Relaxed surfaces of Bi8Ni12O37 (P23)

Miller indices refer to the conventional cell with roughly a = 8.5 Å. A slab's termination, or an adsorbate's site, needn't be the most stable one. Unless it was free, the lattice is the bulk crystal's, which may come from another functional.

A (100) slab (16 Bi, 24 Ni and 74 O atoms, net moment 9.4 μB), relaxed in r2SCAN with the first 57 atoms held:
114
Lattice="8.5643 0 0 0 8.5643 0 0 0 31.5077" pbc="T T F"
Ni 4.282 0 11.499
Bi 1.419 1.419 11.578
O 4.013 1.814 11.602
O 4.552 6.751 11.602
Bi 7.145 7.145 11.578
O 1.444 4.013 11.973
O 7.121 4.552 11.973
O 5.75 0.303 12.615
O 2.814 8.262 12.615
Bi 5.872 2.692 12.851
Bi 2.692 5.872 12.851
O 8.262 2.456 12.973
O 0.303 6.108 12.973
Ni 0 4.282 13.088
O 0 0 13.168
O 1.814 1.444 14.172
O 6.751 7.121 14.172
Ni 2.929 0 14.441
Ni 5.635 0 14.441
Ni 0 1.34 14.441
O 4.282 1.268 14.441
O 1.268 4.282 14.441
O 7.297 4.282 14.441
Ni 0 7.224 14.441
O 4.282 7.297 14.441
O 6.751 1.444 14.71
O 1.814 7.121 14.71
O 0 0 15.713
Ni 0 4.282 15.794
O 0.303 2.456 15.909
O 8.262 6.108 15.909
Bi 2.692 2.692 16.031
Bi 5.872 5.872 16.031
O 2.814 0.303 16.267
O 5.75 8.262 16.267
O 7.121 4.013 16.909
O 1.444 4.552 16.909
Bi 7.145 1.419 17.304
O 4.552 1.814 17.28
O 4.013 6.751 17.28
Bi 1.419 7.145 17.304
Ni 4.282 0 17.383
O 4.282 4.282 17.455
O 2.456 2.814 18.421
O 6.108 5.75 18.421
O 0 0 18.723
O 3.01 0 18.723
O 5.555 0 18.723
Ni 4.282 2.929 18.723
O 0 3.01 18.723
Ni 1.34 4.282 18.723
Ni 7.224 4.282 18.723
O 0 5.555 18.723
Ni 4.282 5.635 18.723
O 6.108 2.814 19.026
O 2.456 5.75 19.026
O 4.282 4.282 19.991
O 0.472 2.607 7.249
O 8.093 5.957 7.249
Ni 0 4.282 7.543
Bi 2.696 2.575 7.574
Bi 5.868 5.989 7.574
O 2.782 0.336 7.662
O 5.782 8.229 7.662
O 6.994 3.881 8.293
O 1.57 4.683 8.293
O 4.608 1.794 8.689
O 3.956 6.77 8.689
Ni 4.282 0 8.784
Bi 7.022 1.335 8.876
O 4.282 4.282 8.865
Bi 1.542 7.229 8.876
O 2.482 2.826 9.8
O 6.083 5.738 9.8
O 0 0 10.122
O 2.987 0.015 10.131
Ni 4.3 2.925 10.141
O 0.017 3.032 10.128
O 8.547 5.532 10.128
Ni 4.264 5.639 10.141
O 5.578 8.549 10.131
Ni 1.355 4.311 10.155
Ni 7.21 4.253 10.155
O 6.125 2.77 10.465
O 2.44 5.795 10.465
O 4.282 4.282 11.379
Ni 4.282 0 20.045
Bi 1.319 1.418 20.138
Bi 7.245 7.147 20.138
O 4.037 1.807 20.163
O 4.527 6.757 20.163
O 1.551 3.921 20.601
O 7.014 4.643 20.601
O 5.763 0.298 21.139
O 2.801 8.267 21.139
Bi 5.74 2.687 21.374
Ni 0 4.282 21.414
Bi 2.824 5.878 21.374
O 0 0 21.454
O 8.128 2.53 21.509
O 0.437 6.034 21.509
O 1.739 1.482 22.745
O 6.825 7.083 22.745
Ni 2.919 0.062 22.89
Ni 8.5 1.303 22.899
Ni 0.065 7.261 22.899
Ni 5.645 8.502 22.89
O 4.309 1.184 23.049
O 4.255 7.38 23.049
O 6.745 1.337 23.26
O 1.819 7.227 23.26
O 0 0 24.12
O 0.415 3.844 24.679
O 8.149 4.72 24.679

A (110) slab (16 Bi, 24 Ni and 74 O atoms, net moment 8 μB), relaxed in r2SCAN with the first 37 atoms held:
114
Lattice="8.5643 0 0 0 12.1117 0 0 0 25.8857" pbc="T T F"
O 8.262 5.803 11.218
O 4.013 11.85 11.244
O 1.814 4.239 11.35
Bi 5.872 6.056 11.299
O 6.108 10.336 11.344
O 0 2.128 11.419
O 4.282 3.924 11.416
O 4.282 8.187 11.416
O 0 9.984 11.419
Bi 1.419 0 11.541
Ni 0 3.976 11.467
Ni 4.282 10.041 11.477
O 5.75 1.523 11.597
O 1.444 7.611 11.612
O 6.751 3.858 11.731
O 2.456 9.908 11.772
O 2.814 1.951 12.025
O 7.121 7.992 11.993
Ni 4.282 0.948 12.6
Ni 0 7.013 12.591
O 0.303 3.727 13.295
O 4.552 9.808 13.286
O 0 0 13.548
O 3.01 0 13.548
O 5.555 0 13.548
Bi 7.145 2.007 13.548
Bi 2.692 3.808 13.548
O 1.268 6.056 13.548
O 7.297 6.056 13.548
Bi 2.692 8.304 13.548
Bi 7.145 10.105 13.548
O 4.552 2.303 13.809
O 0.303 8.385 13.801
Ni 0 5.099 14.504
Ni 4.282 11.164 14.495
O 7.121 4.12 15.103
O 2.814 10.161 15.07
O 5.232 4.161 6.052
O 4.174 4.191 6.792
O 0.543 9.664 7.255
O 7.441 11.861 7.284
O 5.118 6.583 7.494
O 1.645 11.992 7.539
Bi 2.301 1.943 7.628
O 0.219 2.306 7.704
O 4.392 7.755 7.694
Bi 7.479 8.104 7.739
Bi 7.35 4.198 7.82
Bi 2.643 9.987 7.761
O 8.4 6.118 7.909
Ni 4.204 5.208 8.348
Ni 0.095 11.154 8.364
O 2.831 4.087 8.923
O 7.195 10.169 8.995
O 6.755 2.218 9.293
O 2.467 8.262 9.286
O 5.808 4.585 9.368
O 1.484 10.57 9.488
O 4.29 2.137 9.59
Ni 8.532 2.063 9.566
O 0.036 3.913 9.613
O 6.121 7.849 9.643
Ni 4.273 8.074 9.554
O 4.301 9.962 9.554
O 8.255 0.259 9.715
O 1.813 1.797 9.68
Bi 1.473 6.011 9.747
O 8.552 8.152 9.668
Bi 5.828 12.09 9.744
O 3.952 6.29 9.818
Ni 2.958 3.038 10.491
Ni 5.643 3.034 10.509
Ni 1.352 9.082 10.547
Ni 7.228 9.098 10.537
O 2.424 2.259 15.212
O 6.724 8.334 15.252
O 8.552 10.045 15.522
Ni 4.24 2.098 15.594
O 4.281 3.968 15.647
O 1.378 4.551 15.586
Ni 8.516 8.195 15.604
O 5.661 10.614 15.581
Bi 1.455 11.972 15.57
O 3.966 0.282 15.841
O 6.027 1.813 15.787
Bi 5.973 6.034 15.752
O 1.735 7.889 15.803
O 8.458 2.038 15.896
O 8.229 6.341 15.853
O 4.18 8.076 15.923
Ni 1.399 2.974 16.559
Ni 5.685 9.051 16.575
Ni 7.073 3.075 16.685
Ni 2.776 9.126 16.697
Bi 5.737 0.001 17.406
O 4.224 2.272 17.414
Ni 4.202 4.055 17.432
O 5.998 4.38 17.427
O 8.509 8.341 17.417
O 1.69 10.426 17.416
O 8.068 11.94 17.401
O 1.662 1.398 17.504
Bi 1.517 6.006 17.457
O 5.998 7.469 17.547
Ni 8.456 10.101 17.492
O 3.765 5.871 17.601
O 2.458 3.896 17.706
O 0.066 3.475 17.763
O 4.335 9.538 17.77
O 6.701 9.989 17.759
Ni 8.519 1.53 17.911
Ni 4.246 7.609 17.939
O 6.825 1.934 18.155
O 2.529 8.007 18.152
